Relaxed point defects in AlGa4N5 (I-4m2)

Each is one defect in a periodic cell, named by the atoms that it adds and removes. Nearby atoms may have rearranged, and its site needn't be the most stable one. Unless it was free, the lattice is the bulk crystal's, which may come from another functional.

One interstitial N atom (Al9Ga36N46, charge +1, atomic moments summing to 1.5 μB), loosely relaxed in r2SCAN:
91
Lattice="9.4919 0 0 0 9.4919 0 4.7459 4.7459 11.1667" pbc="T T T"
N 9.492 1.591 0.402
N 3.15 1.584 1.05
N 6.344 1.582 1.049
N 3.166 4.747 1.041
N 6.327 4.747 1.04
N 9.492 4.741 1.029
N 3.166 7.91 1.042
N 6.327 7.91 1.042
N 9.492 7.921 1.03
N 9.492 1.564 1.71
Ga 4.747 1.583 2.197
Ga 1.594 4.75 2.183
Ga 4.747 4.752 2.187
Ga 7.899 4.751 2.183
Ga 1.594 7.91 2.185
Ga 4.747 7.907 2.189
Ga 7.899 7.91 2.185
Ga 1.807 1.582 2.424
Ga 7.686 1.583 2.424
N 4.745 3.17 3.326
N 1.582 6.33 3.312
N 4.745 6.329 3.323
N 7.91 6.33 3.313
N 4.745 9.49 3.327
N 1.616 3.216 3.38
N 7.874 3.218 3.381
N 1.618 9.442 3.385
N 7.87 9.442 3.384
Ga 9.492 6.327 4.442
Ga 3.195 3.197 4.503
Ga 6.294 3.198 4.503
Ga 9.491 3.186 4.466
Ga 3.163 6.328 4.454
Ga 6.326 6.329 4.454
Ga 3.196 9.46 4.506
Ga 6.292 9.46 4.506
Ga 9.489 9.471 4.466
N 9.491 11.074 5.545
N 3.172 4.767 5.611
N 6.318 4.768 5.611
N 9.491 4.76 5.582
N 3.172 7.888 5.612
N 6.316 7.889 5.613
N 9.489 7.896 5.582
N 3.168 11.075 5.584
N 6.322 11.076 5.584
Ga 4.745 4.763 6.742
Ga 7.918 4.754 6.714
Ga 11.064 4.753 6.714
Ga 4.744 7.893 6.744
Ga 7.917 7.902 6.715
Ga 11.063 7.901 6.714
Ga 4.745 11.076 6.713
Ga 7.926 11.073 6.684
Ga 11.057 11.072 6.685
N 7.919 6.327 7.844
N 11.06 6.327 7.844
N 4.746 9.498 7.84
N 7.931 9.502 7.815
N 11.053 9.5 7.816
N 7.93 12.645 7.815
N 11.053 12.644 7.815
N 4.746 12.651 7.842
N 4.743 6.327 7.882
Ga 6.361 9.527 8.924
Ga 12.624 9.526 8.924
Ga 6.361 12.623 8.927
Ga 12.623 12.622 8.925
Ga 6.346 6.328 8.967
Ga 9.49 6.325 8.982
Ga 12.633 6.326 8.967
Ga 9.492 9.49 8.974
Ga 9.492 12.654 8.973
N 6.374 4.708 10.064
N 9.49 4.746 10.129
N 12.609 4.706 10.063
N 9.492 7.906 10.128
N 6.373 7.952 10.061
N 12.609 7.95 10.06
N 6.331 11.075 10.114
N 9.492 11.073 10.119
N 12.653 11.074 10.113
Al 4.745 8.107 10.94
Al 4.746 14.05 10.943
Al 7.91 7.924 11.158
Al 11.073 7.923 11.16
Al 4.746 11.077 11.153
Al 7.914 11.074 11.163
Al 11.07 11.075 11.162
Al 7.91 14.226 11.161
Al 11.072 14.224 11.159

One interstitial N atom (Al9Ga36N46, charge +3), loosely relaxed in r2SCAN:
91
Lattice="9.4919 0 0 0 9.4919 0 4.7459 4.7459 11.1667" pbc="T T T"
Al 3.178 3.184 -0.001
Al 6.312 3.183 -0.001
N 9.495 1.587 0.467
N 3.16 1.581 1.046
N 6.333 1.581 1.047
N 3.167 4.747 1.041
N 6.325 4.747 1.041
N 9.49 4.753 1.04
N 3.167 7.91 1.042
N 6.326 7.909 1.042
N 9.49 7.907 1.041
N 9.489 1.584 1.628
Ga 4.747 1.581 2.205
Ga 1.602 4.762 2.177
Ga 4.746 4.757 2.19
Ga 7.886 4.763 2.181
Ga 1.603 7.894 2.179
Ga 4.746 7.897 2.192
Ga 7.887 7.893 2.183
Ga 1.939 1.579 2.482
Ga 7.552 1.58 2.486
N 4.744 3.167 3.326
N 1.581 6.328 3.311
N 4.745 6.327 3.326
N 7.91 6.328 3.313
N 4.744 9.489 3.327
N 1.595 3.201 3.356
N 7.893 3.204 3.359
N 1.598 9.452 3.359
N 7.893 9.451 3.362
Ga 3.163 6.327 4.45
Ga 9.491 6.326 4.439
Ga 3.205 3.202 4.516
Ga 6.285 3.201 4.515
Ga 9.491 3.18 4.482
Ga 6.326 6.327 4.45
Ga 3.206 9.457 4.52
Ga 6.285 9.456 4.518
Ga 9.492 9.474 4.484
N 3.166 4.766 5.607
N 6.326 4.767 5.606
N 9.492 4.756 5.576
N 3.167 7.888 5.606
N 6.324 7.889 5.607
N 9.491 7.897 5.576
N 3.162 11.076 5.585
N 6.325 11.075 5.585
N 9.491 11.074 5.558
Ga 4.748 4.761 6.733
Ga 7.924 4.758 6.713
Ga 11.06 4.757 6.711
Ga 4.747 7.895 6.734
Ga 7.922 7.899 6.712
Ga 11.06 7.898 6.71
Ga 4.745 11.077 6.714
Ga 7.924 11.076 6.694
Ga 11.056 11.075 6.696
N 7.922 6.329 7.843
N 11.06 6.328 7.843
N 4.747 9.493 7.846
N 7.93 9.495 7.821
N 11.053 9.494 7.821
N 4.747 12.658 7.848
N 7.93 12.655 7.823
N 11.053 12.654 7.823
N 4.746 6.329 7.87
Ga 6.349 6.332 8.942
Ga 12.634 6.332 8.938
Ga 6.366 9.539 8.913
Ga 12.62 9.538 8.911
Ga 6.366 12.613 8.916
Ga 12.62 12.614 8.914
Ga 9.491 6.327 8.981
Ga 9.492 9.49 8.977
Ga 9.491 12.655 8.979
N 6.359 4.736 10.084
N 12.623 4.737 10.085
N 9.492 4.75 10.127
N 6.358 7.924 10.086
N 9.491 7.906 10.127
N 12.622 7.925 10.085
N 6.33 11.074 10.116
N 9.492 11.073 10.114
N 12.654 11.074 10.115
Al 4.744 8.239 10.882
Al 4.745 13.915 10.882
Al 4.745 11.076 11.158
Al 7.922 11.074 11.162
Al 11.061 11.074 11.162
Al 7.923 14.217 11.163
Al 11.059 14.217 11.165

One interstitial N atom (Al9Ga36N46, charge -1), loosely relaxed in r2SCAN:
91
Lattice="9.4919 0 0 0 9.4919 0 4.7459 4.7459 11.1667" pbc="T T T"
Al 3.156 9.48 0.009
Al 6.334 9.482 0.009
N 9.525 1.796 0.273
N 3.164 4.753 1.04
N 6.328 4.755 1.041
N 9.491 4.807 1.027
N 9.493 7.855 1.037
N 3.145 1.583 1.053
N 6.344 1.587 1.051
N 3.165 7.903 1.058
N 6.326 7.905 1.057
N 9.482 1.087 1.561
Ga 4.745 1.584 2.187
Ga 1.578 4.741 2.169
Ga 7.914 4.743 2.17
Ga 4.747 4.752 2.18
Ga 1.568 7.901 2.195
Ga 4.746 7.908 2.199
Ga 7.924 7.904 2.192
Ga 1.645 1.508 2.315
Ga 7.835 1.511 2.321
N 1.595 3.174 3.32
N 4.746 3.173 3.32
N 7.895 3.178 3.325
N 1.584 6.306 3.329
N 4.746 6.326 3.332
N 7.906 6.309 3.328
N 4.745 9.491 3.338
N 1.637 9.4 3.434
N 7.854 9.401 3.434
Ga 9.493 3.168 4.428
Ga 3.168 3.184 4.456
Ga 6.321 3.185 4.459
Ga 3.161 6.325 4.462
Ga 6.329 6.327 4.463
Ga 9.491 6.312 4.451
Ga 3.195 9.456 4.516
Ga 6.295 9.456 4.515
Ga 9.492 9.451 4.472
N 9.493 11.079 5.536
N 9.493 4.736 5.586
N 3.17 4.751 5.602
N 6.322 4.753 5.603
N 3.181 7.877 5.633
N 6.307 7.878 5.635
N 9.491 7.871 5.607
N 3.164 11.088 5.575
N 6.324 11.088 5.576
Ga 4.746 4.769 6.748
Ga 7.914 4.754 6.727
Ga 11.072 4.754 6.727
Ga 7.911 7.89 6.736
Ga 11.071 7.89 6.735
Ga 4.743 11.107 6.695
Ga 7.93 11.094 6.67
Ga 11.053 11.094 6.674
Ga 4.743 7.885 6.774
N 4.743 9.531 7.809
N 7.947 9.523 7.786
N 11.035 9.521 7.787
N 7.923 12.649 7.825
N 4.745 12.663 7.843
N 11.061 12.65 7.828
N 4.744 6.322 7.909
N 7.902 6.318 7.873
N 11.078 6.319 7.873
Ga 6.369 9.571 8.884
Ga 12.611 9.57 8.887
Ga 9.49 6.322 8.996
Ga 9.49 9.491 8.972
Ga 6.345 12.664 8.959
Ga 9.491 12.658 8.979
Ga 12.64 12.667 8.962
Ga 6.313 6.34 9.068
Ga 12.669 6.341 9.066
N 6.398 8.048 10
N 12.582 8.045 10.007
N 6.367 4.694 10.114
N 9.492 4.739 10.142
N 12.62 4.7 10.118
N 9.488 7.912 10.132
N 6.335 11.09 10.098
N 9.491 11.074 10.122
N 12.648 11.092 10.099
Al 4.745 8.171 10.943
Al 4.746 11.102 11.135
Al 7.88 7.923 11.153
Al 11.094 7.926 11.153
Al 7.904 11.079 11.162
Al 11.079 11.08 11.162
Al 4.749 14.23 11.161

One interstitial N atom (Al9Ga36N46, charge -3), loosely relaxed in r2SCAN:
91
Lattice="9.4919 0 0 0 9.4919 0 4.7459 4.7459 11.1667" pbc="T T T"
Al 3.165 6.335 0.011
Al 9.49 6.335 0.011
Al 3.163 9.486 0.013
Al 9.49 9.485 0.014
N 6.33 7.91 0.759
N 3.136 1.605 0.994
N 6.328 1.591 1.018
N 9.521 1.605 0.996
N 3.137 4.725 0.994
N 6.329 4.74 1.017
N 9.521 4.726 0.994
N 3.17 7.91 1.046
N 9.484 7.91 1.048
Ga 1.584 1.574 2.187
Ga 4.715 1.612 2.163
Ga 7.941 1.611 2.164
Ga 4.716 4.716 2.162
Ga 7.942 4.715 2.164
Ga 1.583 4.754 2.186
Ga 1.582 7.909 2.197
Ga 4.825 7.908 2.25
Ga 7.826 7.91 2.252
N 1.583 3.164 3.322
N 4.745 3.165 3.311
N 7.913 3.164 3.312
N 4.561 6.143 3.318
N 8.093 6.144 3.32
N 1.583 6.328 3.325
N 6.325 7.909 3.289
N 1.583 9.491 3.325
N 4.565 9.676 3.32
N 8.094 9.675 3.321
Ga 6.329 3.162 4.432
Ga 6.325 6.421 4.356
Ga 6.33 9.396 4.359
Ga 3.175 3.161 4.452
Ga 9.483 3.161 4.453
Ga 3.134 6.293 4.472
Ga 9.523 6.291 4.471
Ga 3.135 9.521 4.472
Ga 9.523 9.518 4.472
N 3.139 4.716 5.634
N 9.513 4.716 5.632
N 6.327 4.758 5.561
N 3.159 7.906 5.603
N 9.5 7.905 5.603
N 3.14 11.098 5.633
N 6.328 11.06 5.563
N 9.515 11.096 5.631
N 6.329 7.912 5.814
Ga 4.761 4.747 6.697
Ga 7.893 4.745 6.697
Ga 11.076 7.908 6.719
Ga 4.761 11.071 6.699
Ga 7.895 11.07 6.697
Ga 11.071 4.721 6.758
Ga 4.744 7.908 6.755
Ga 7.914 7.906 6.754
Ga 11.073 11.096 6.759
N 4.75 12.655 7.849
N 7.903 12.653 7.847
N 4.73 6.303 7.864
N 7.925 6.302 7.863
N 11.073 6.328 7.859
N 4.73 9.513 7.864
N 7.928 9.512 7.862
N 11.073 9.488 7.858
N 11.073 12.655 7.911
Ga 6.328 6.311 8.964
Ga 9.486 6.325 8.979
Ga 12.66 6.326 8.978
Ga 6.33 9.507 8.961
Ga 9.487 9.492 8.979
Ga 12.66 9.492 8.978
Ga 6.327 12.655 8.982
Ga 9.475 12.657 9.011
Ga 12.67 12.658 9.013
N 6.327 4.74 10.124
N 9.465 4.772 10.109
N 12.681 4.773 10.108
N 6.328 7.91 10.072
N 9.493 7.909 10.113
N 12.656 7.91 10.113
N 9.466 11.048 10.105
N 12.681 11.049 10.104
N 6.328 11.078 10.123
Al 11.073 4.757 11.121
Al 4.764 7.911 11.13
Al 7.891 7.91 11.129
Al 11.074 11.064 11.118
Al 11.075 7.911 11.16

One interstitial N atom (Al9Ga36N46, charge +2, atomic moments summing to 0.7 μB), loosely relaxed in r2SCAN:
91
Lattice="9.4919 0 0 0 9.4919 0 4.7459 4.7459 11.1667" pbc="T T T"
N 9.491 1.587 0.453
N 3.165 4.745 1.043
N 6.325 4.744 1.043
N 9.489 4.74 1.033
N 3.164 7.909 1.044
N 6.326 7.908 1.044
N 9.491 7.92 1.033
N 3.148 1.581 1.054
N 6.337 1.581 1.054
N 9.489 1.569 1.679
Ga 4.743 1.578 2.202
Ga 4.745 4.75 2.19
Ga 1.596 4.754 2.179
Ga 7.892 4.755 2.181
Ga 1.596 7.9 2.181
Ga 4.745 7.901 2.191
Ga 7.894 7.901 2.182
Ga 1.883 1.58 2.466
Ga 7.602 1.583 2.466
N 4.743 3.163 3.328
N 1.575 6.326 3.312
N 4.742 6.326 3.322
N 7.907 6.327 3.313
N 4.745 9.488 3.329
N 1.608 3.205 3.37
N 7.878 3.207 3.372
N 1.611 9.449 3.374
N 7.879 9.45 3.372
Ga 3.161 6.327 4.448
Ga 6.322 6.33 4.45
Ga 9.487 6.327 4.441
Ga 3.203 3.198 4.514
Ga 6.285 3.201 4.514
Ga 9.489 3.178 4.475
Ga 3.204 9.459 4.517
Ga 6.285 9.461 4.515
Ga 9.49 9.479 4.476
N 3.168 4.768 5.605
N 6.321 4.769 5.606
N 9.49 4.755 5.575
N 3.169 7.888 5.605
N 6.321 7.89 5.606
N 9.489 7.901 5.573
N 3.17 11.075 5.588
N 6.324 11.076 5.586
N 9.492 11.075 5.559
Ga 4.746 4.76 6.735
Ga 7.92 4.758 6.712
Ga 11.062 4.755 6.709
Ga 4.745 7.899 6.735
Ga 7.919 7.904 6.71
Ga 11.061 7.903 6.706
Ga 4.748 11.078 6.721
Ga 7.923 11.077 6.695
Ga 11.061 11.074 6.694
N 7.923 6.331 7.839
N 11.06 6.329 7.834
N 4.75 9.495 7.843
N 7.932 9.497 7.818
N 11.058 9.495 7.816
N 4.751 12.657 7.844
N 7.934 12.654 7.818
N 11.058 12.652 7.817
N 4.745 6.33 7.866
Ga 6.348 6.332 8.946
Ga 12.632 6.331 8.942
Ga 6.366 9.531 8.923
Ga 12.625 9.529 8.921
Ga 6.367 12.623 8.924
Ga 12.627 12.621 8.921
Ga 9.493 6.327 8.976
Ga 9.495 9.492 8.973
Ga 9.496 12.653 8.974
N 6.368 4.726 10.07
N 12.615 4.727 10.07
N 9.493 4.75 10.121
N 6.366 7.934 10.072
N 9.492 7.906 10.121
N 12.615 7.935 10.069
N 6.332 11.076 10.112
N 9.494 11.073 10.115
N 12.656 11.076 10.111
Al 4.743 8.145 10.924
Al 4.747 14.01 10.923
Al 7.919 7.926 11.16
Al 11.064 7.925 11.159
Al 4.747 11.076 11.154
Al 7.919 11.073 11.161
Al 11.069 11.072 11.161
Al 7.919 14.219 11.159
Al 11.065 14.219 11.16

One interstitial N atom (Al9Ga36N46, charge -2, atomic moments summing to 0.8 μB), loosely relaxed in r2SCAN:
91
Lattice="9.4919 0 0 0 9.4919 0 4.7459 4.7459 11.1667" pbc="T T T"
Al 0.003 0.006 0.003
Al 3.159 6.323 0.004
Al 9.485 6.342 0.006
Al 3.168 9.479 0.007
N 6.33 7.908 0.779
N 3.159 1.586 1.016
N 6.341 1.587 1.019
N 9.524 1.61 1.003
N 3.132 4.718 1.003
N 6.313 4.741 1.019
N 9.497 4.744 1.015
N 3.17 7.898 1.042
N 9.487 7.923 1.043
Ga 1.591 1.578 2.184
Ga 4.749 1.568 2.169
Ga 7.948 1.64 2.167
Ga 4.707 4.688 2.167
Ga 1.573 4.753 2.184
Ga 7.907 4.759 2.168
Ga 4.819 7.836 2.198
Ga 1.583 7.911 2.191
Ga 7.836 7.982 2.197
N 4.744 3.128 3.314
N 1.582 3.166 3.32
N 7.913 3.201 3.314
N 4.561 6.14 3.32
N 7.994 6.246 3.317
N 1.549 6.329 3.324
N 6.327 7.907 3.3
N 1.621 9.494 3.324
N 4.666 9.575 3.319
N 8.097 9.679 3.319
Ga 6.328 3.161 4.438
Ga 6.258 6.405 4.422
Ga 6.4 9.411 4.421
Ga 3.169 3.149 4.452
Ga 9.486 3.178 4.453
Ga 3.108 6.283 4.47
Ga 9.48 6.333 4.465
Ga 3.18 9.484 4.467
Ga 9.551 9.532 4.467
N 3.131 4.708 5.622
N 9.493 4.747 5.611
N 6.31 4.753 5.572
N 3.164 7.89 5.602
N 9.496 7.927 5.6
N 3.163 11.072 5.61
N 6.346 11.063 5.573
N 9.523 11.107 5.619
N 6.33 7.911 5.81
Ga 4.74 4.74 6.708
Ga 11.059 4.729 6.746
Ga 7.887 4.752 6.702
Ga 11.075 7.908 6.719
Ga 4.769 11.065 6.702
Ga 7.917 11.077 6.708
Ga 11.087 11.086 6.743
Ga 4.739 7.903 6.766
Ga 7.922 7.911 6.765
N 4.749 12.648 7.846
N 7.904 12.659 7.845
N 4.731 6.301 7.866
N 7.921 6.309 7.863
N 11.07 6.328 7.855
N 4.734 9.506 7.863
N 7.926 9.514 7.863
N 11.075 9.488 7.854
N 11.072 12.652 7.889
Ga 6.327 6.315 8.971
Ga 9.485 6.324 8.979
Ga 12.657 6.326 8.979
Ga 6.329 9.504 8.967
Ga 9.489 9.489 8.978
Ga 12.66 9.492 8.977
Ga 6.327 12.654 8.98
Ga 9.478 12.654 8.999
Ga 12.666 12.655 9
N 6.331 4.741 10.124
N 9.471 4.764 10.106
N 12.68 4.767 10.105
N 6.327 7.911 10.086
N 9.491 7.906 10.115
N 12.656 7.911 10.115
N 6.324 11.077 10.124
N 9.465 11.051 10.104
N 12.674 11.052 10.103
Al 11.075 4.758 11.112
Al 4.758 7.923 11.14
Al 7.895 7.899 11.139
Al 11.07 11.06 11.111
Al 11.074 7.909 11.158

One interstitial Ga atom (Al9Ga37N45, charge +3), loosely relaxed in r2SCAN:
91
Lattice="9.4919 0 0 0 9.4919 0 4.7459 4.7459 11.1667" pbc="T T T"
N 3.162 1.581 1.034
N 9.493 1.582 1.038
N 3.124 4.737 1
N 9.532 4.737 1.002
N 3.125 7.918 1.001
N 9.532 7.918 1.003
N 6.327 1.58 1.051
N 6.328 4.8 1.063
N 6.33 7.855 1.065
Ga 1.584 1.583 2.182
Ga 4.734 1.582 2.174
Ga 7.919 1.583 2.177
Ga 4.557 4.571 2.185
Ga 8.102 4.573 2.19
Ga 1.584 4.739 2.188
Ga 6.33 6.328 2.221
Ga 1.584 7.92 2.188
Ga 4.554 8.084 2.189
Ga 8.103 8.086 2.191
N 1.582 3.166 3.317
N 1.584 6.33 3.308
N 4.77 6.328 3.295
N 7.888 6.328 3.296
N 1.582 9.493 3.318
N 4.736 3.126 3.352
N 7.92 3.127 3.355
N 4.736 9.531 3.353
N 7.921 9.533 3.356
Ga 3.138 3.142 4.483
Ga 6.327 3.146 4.472
Ga 9.519 3.142 4.486
Ga 3.126 6.327 4.491
Ga 9.533 6.327 4.491
Ga 3.137 9.512 4.484
Ga 6.327 9.508 4.474
Ga 9.52 9.513 4.487
Ga 6.323 6.324 4.722
N 3.167 4.745 5.574
N 6.326 4.702 5.628
N 9.488 4.746 5.575
N 3.166 7.91 5.573
N 6.326 7.948 5.626
N 9.489 7.909 5.575
N 3.157 11.073 5.605
N 6.329 11.073 5.591
N 9.5 11.074 5.607
Ga 4.721 4.731 6.744
Ga 7.931 4.732 6.742
Ga 11.074 4.747 6.722
Ga 4.721 7.919 6.742
Ga 7.931 7.919 6.74
Ga 11.074 7.905 6.723
Ga 4.746 11.072 6.723
Ga 7.911 11.073 6.724
Ga 11.076 11.071 6.739
N 4.734 6.326 7.84
N 7.918 6.326 7.839
N 11.073 6.325 7.845
N 4.748 9.491 7.841
N 7.908 9.491 7.84
N 11.074 9.481 7.846
N 4.749 12.65 7.844
N 7.908 12.652 7.843
N 11.075 12.662 7.845
Ga 6.326 6.33 8.949
Ga 9.479 9.468 8.948
Ga 12.668 9.467 8.949
Ga 9.481 12.675 8.948
Ga 12.667 12.673 8.95
Ga 9.497 6.325 8.975
Ga 12.648 6.325 8.978
Ga 6.328 9.491 8.964
Ga 6.329 12.656 8.967
N 9.495 4.737 10.131
N 12.651 4.736 10.133
N 6.325 4.756 10.092
N 6.325 7.903 10.092
N 9.495 7.914 10.13
N 12.651 7.914 10.133
N 6.326 11.073 10.104
N 9.461 11.072 10.074
N 12.687 11.07 10.075
Al 11.073 11.072 10.915
Al 4.764 4.769 11.127
Al 7.889 4.768 11.123
Al 11.072 4.764 11.144
Al 4.764 7.885 11.127
Al 7.889 7.885 11.123
Al 11.072 7.887 11.144
Al 4.759 11.074 11.129
Al 7.896 11.074 11.125

One interstitial Ga atom (Al9Ga37N45, charge +1), relaxed in r2SCAN:
91
Lattice="9.4919 0 0 0 9.4919 0 4.7459 4.7459 11.1667" pbc="T T T"
N 3.158 1.582 1.025
N 6.328 1.586 1.039
N 9.496 1.582 1.028
N 3.115 4.733 0.988
N 9.535 4.731 0.994
N 6.317 4.803 1.032
N 3.116 7.924 0.989
N 6.314 7.871 0.998
N 9.534 7.925 0.994
Ga 1.583 1.583 2.183
Ga 4.734 1.583 2.171
Ga 7.921 1.583 2.174
Ga 4.56 4.595 2.189
Ga 8.099 4.597 2.203
Ga 1.584 4.742 2.194
Ga 6.341 6.35 2.243
Ga 1.583 7.916 2.192
Ga 4.563 8.061 2.186
Ga 8.094 8.06 2.197
N 4.731 3.122 3.345
N 1.582 3.162 3.318
N 1.589 6.33 3.31
N 4.715 6.315 3.299
N 7.958 6.31 3.324
N 1.582 9.494 3.317
N 4.727 9.533 3.343
N 7.926 9.534 3.348
N 7.924 3.12 3.35
Ga 3.141 3.147 4.483
Ga 6.325 3.149 4.462
Ga 9.518 3.146 4.486
Ga 3.124 6.324 4.495
Ga 9.553 6.324 4.505
Ga 3.139 9.507 4.483
Ga 6.325 9.494 4.456
Ga 9.518 9.507 4.485
Ga 6.335 6.323 4.684
N 3.161 4.738 5.595
N 6.327 4.701 5.631
N 9.503 4.734 5.6
N 3.161 7.913 5.591
N 6.326 7.945 5.629
N 9.502 7.915 5.595
N 3.155 11.072 5.609
N 6.325 11.067 5.585
N 9.499 11.072 5.611
Ga 4.728 4.732 6.741
Ga 7.93 4.733 6.738
Ga 11.078 4.738 6.74
Ga 4.727 7.919 6.738
Ga 7.93 7.92 6.734
Ga 11.078 7.913 6.737
Ga 4.747 11.072 6.72
Ga 7.905 11.072 6.718
Ga 11.074 11.071 6.743
N 4.736 6.326 7.84
N 7.916 6.327 7.838
N 4.746 9.493 7.846
N 7.904 9.493 7.843
N 4.747 12.648 7.848
N 7.904 12.649 7.845
N 11.075 6.326 7.855
N 11.073 9.488 7.864
N 11.074 12.652 7.864
Ga 6.327 6.328 8.946
Ga 9.491 6.328 8.972
Ga 12.655 6.327 8.976
Ga 6.327 9.491 8.966
Ga 9.474 9.472 8.954
Ga 12.67 9.474 8.959
Ga 6.327 12.653 8.968
Ga 9.475 12.672 8.954
Ga 12.669 12.67 8.959
N 9.489 4.745 10.122
N 12.657 4.744 10.126
N 6.326 4.755 10.089
N 6.326 7.898 10.089
N 9.493 7.911 10.127
N 12.654 7.911 10.131
N 6.323 11.071 10.106
N 9.45 11.07 10.074
N 12.689 11.07 10.082
Al 11.067 11.08 10.921
Al 4.765 4.769 11.126
Al 7.889 4.769 11.122
Al 11.072 4.769 11.132
Al 4.765 7.888 11.126
Al 7.89 7.889 11.122
Al 11.073 7.901 11.145
Al 4.757 11.073 11.137
Al 7.891 11.073 11.13

One interstitial Ga atom (Al9Ga37N45, charge +2, atomic moments summing to 0.7 μB), loosely relaxed in r2SCAN:
91
Lattice="9.4919 0 0 0 9.4919 0 4.7459 4.7459 11.1667" pbc="T T T"
N 3.16 1.582 1.03
N 6.328 1.582 1.047
N 9.495 1.582 1.033
N 3.12 4.735 0.994
N 9.535 4.734 0.997
N 6.326 4.799 1.044
N 3.122 7.921 0.994
N 6.326 7.859 1.038
N 9.535 7.921 0.997
Ga 1.583 1.583 2.183
Ga 4.734 1.583 2.174
Ga 7.922 1.583 2.176
Ga 4.557 4.585 2.19
Ga 8.101 4.586 2.194
Ga 1.584 4.74 2.191
Ga 6.332 6.331 2.235
Ga 1.584 7.918 2.19
Ga 4.558 8.072 2.19
Ga 8.1 8.072 2.194
N 4.733 3.124 3.35
N 1.582 3.164 3.318
N 1.585 6.33 3.309
N 4.736 6.325 3.297
N 7.923 6.325 3.305
N 1.582 9.494 3.317
N 4.732 9.533 3.349
N 7.922 3.125 3.352
N 7.922 9.533 3.351
Ga 3.138 3.145 4.484
Ga 6.326 3.149 4.467
Ga 9.518 3.145 4.484
Ga 3.122 6.326 4.494
Ga 9.54 6.327 4.495
Ga 3.137 9.509 4.483
Ga 6.326 9.503 4.467
Ga 9.518 9.509 4.484
Ga 6.327 6.326 4.702
N 3.163 4.741 5.584
N 6.326 4.703 5.629
N 9.494 4.741 5.585
N 3.162 7.911 5.584
N 6.325 7.949 5.629
N 9.495 7.911 5.585
N 3.156 11.072 5.607
N 6.327 11.072 5.589
N 9.499 11.072 5.607
Ga 4.724 4.733 6.742
Ga 7.93 4.733 6.739
Ga 11.075 4.743 6.73
Ga 4.723 7.919 6.741
Ga 7.93 7.919 6.738
Ga 11.075 7.908 6.73
Ga 4.746 11.072 6.721
Ga 7.909 11.072 6.72
Ga 11.074 11.07 6.739
N 4.734 6.326 7.841
N 7.918 6.326 7.84
N 4.747 9.493 7.844
N 7.907 9.492 7.842
N 4.748 12.65 7.844
N 7.907 12.651 7.843
N 11.073 6.325 7.85
N 11.074 9.485 7.854
N 11.074 12.656 7.852
Ga 6.327 6.329 8.948
Ga 9.494 6.325 8.976
Ga 12.651 6.325 8.978
Ga 6.328 9.491 8.965
Ga 9.478 9.47 8.952
Ga 12.668 9.47 8.954
Ga 6.328 12.655 8.966
Ga 9.479 12.673 8.95
Ga 12.668 12.672 8.952
N 9.494 4.739 10.129
N 12.654 4.738 10.13
N 6.326 4.755 10.089
N 6.326 7.9 10.09
N 9.494 7.912 10.13
N 12.653 7.912 10.131
N 6.326 11.073 10.104
N 9.458 11.072 10.075
N 12.689 11.071 10.077
Al 11.073 11.074 10.919
Al 4.765 4.769 11.126
Al 7.889 4.769 11.123
Al 11.074 4.765 11.142
Al 4.765 7.887 11.127
Al 7.889 7.887 11.124
Al 11.073 7.892 11.145
Al 4.76 11.074 11.131
Al 7.895 11.074 11.128

One interstitial Al atom (Al10Ga36N45, charge +3), loosely relaxed in r2SCAN:
91
Lattice="9.4919 0 0 0 9.4919 0 4.7459 4.7459 11.1667" pbc="T T T"
N 3.163 1.581 1.035
N 9.494 1.581 1.038
N 3.129 4.739 1.004
N 9.527 4.738 1.006
N 3.13 7.917 1.004
N 9.529 7.918 1.006
N 6.327 1.58 1.057
N 6.327 4.845 1.101
N 6.329 7.815 1.102
Ga 1.584 1.583 2.182
Ga 4.732 1.583 2.178
Ga 7.922 1.583 2.178
Ga 4.57 4.582 2.185
Ga 8.093 4.584 2.193
Ga 1.585 4.736 2.185
Al 6.332 6.332 2.219
Ga 1.585 7.922 2.185
Ga 4.564 8.077 2.191
Ga 8.094 8.078 2.192
N 1.582 3.165 3.316
N 1.583 6.329 3.301
N 4.817 6.33 3.266
N 7.842 6.329 3.268
N 1.582 9.493 3.316
N 4.736 3.131 3.35
N 7.92 3.13 3.352
N 4.736 9.529 3.352
N 7.92 9.529 3.353
Ga 3.139 3.142 4.482
Ga 6.327 3.148 4.474
Ga 9.518 3.142 4.484
Ga 3.138 6.325 4.474
Ga 9.518 6.327 4.473
Ga 3.138 9.512 4.484
Ga 6.327 9.507 4.475
Ga 9.518 9.512 4.484
Ga 6.322 6.326 4.707
N 3.171 4.748 5.567
N 6.325 4.708 5.626
N 9.483 4.749 5.567
N 3.169 7.904 5.566
N 6.325 7.944 5.625
N 9.482 7.905 5.566
N 3.158 11.073 5.604
N 6.329 11.074 5.591
N 9.499 11.073 5.604
Ga 4.721 4.734 6.744
Ga 7.931 4.735 6.742
Ga 11.072 4.753 6.712
Ga 4.72 7.917 6.742
Ga 7.929 7.917 6.741
Ga 11.071 7.897 6.711
Ga 4.747 11.072 6.723
Ga 7.911 11.073 6.723
Ga 11.075 11.071 6.736
N 4.731 6.326 7.847
N 7.921 6.326 7.846
N 11.073 6.325 7.846
N 4.747 9.491 7.842
N 7.908 9.491 7.841
N 11.074 9.476 7.839
N 4.749 12.651 7.843
N 7.909 12.653 7.842
N 11.075 12.665 7.839
Ga 9.481 9.466 8.945
Ga 12.666 9.464 8.947
Ga 9.483 12.675 8.945
Ga 12.666 12.674 8.948
Ga 6.327 6.33 8.954
Ga 9.501 6.324 8.983
Ga 12.643 6.323 8.985
Ga 6.328 9.491 8.966
Ga 6.329 12.656 8.966
N 9.498 4.732 10.138
N 12.649 4.731 10.14
N 6.326 4.754 10.094
N 6.326 7.904 10.097
N 9.498 7.919 10.138
N 12.648 7.917 10.14
N 6.326 11.074 10.106
N 9.464 11.071 10.072
N 12.684 11.07 10.073
Al 11.073 11.067 10.92
Al 4.764 4.768 11.129
Al 7.89 4.767 11.127
Al 4.763 7.887 11.131
Al 7.89 7.888 11.128
Al 4.757 11.074 11.129
Al 7.897 11.074 11.126
Al 11.073 4.75 11.158
Al 11.072 7.895 11.156
